Relaxed structures: Pm-3m LaSn3(111) on R3m InSe(0001)

1 cell of LaSn3(111) on 3 of InSe(0001), with [1-10] along [10-10]; the film is strained by +3.0% and +3.0% in the plane and −2.2% along its normal. The learned potential PET-MAD placed the film on the substrate, for up to three pairs of terminations. DFT then relaxed up to 6 Å on each side of the interface, with the rest of the substrate held and the rest of the film rigid, and the same atoms of each slab alone.

The strained slab of Pm-3m LaSn3(111) alone (5 La and 15 Sn atoms), relaxed in r2SCAN+rVV10:
20
Lattice="0 6.9663 0 -6.033 -3.4832 0 0 0 24" pbc="T T F"
Sn -2.886 -0.379 6.629
Sn -0.265 1.125 6.613
Sn -2.898 2.643 6.613
La -0.015 4.594 6.775
Sn -1.02 -0.587 9.288
Sn -3.999 1.133 9.288
Sn -1.019 2.855 9.302
La -4.027 4.611 9.289
Sn -5.022 -0.601 11.996
La -2.006 1.141 11.996
Sn -5.022 2.882 11.996
Sn -2.006 4.624 11.996
La 0 4.623 14.635
Sn -2.96 -0.51 14.7
Sn -0.097 1.141 14.699
Sn -2.966 2.801 14.697
La -4.021 4.628 17.181
Sn -1.126 -0.376 17.366
Sn -3.77 1.146 17.368
Sn -1.121 2.677 17.364
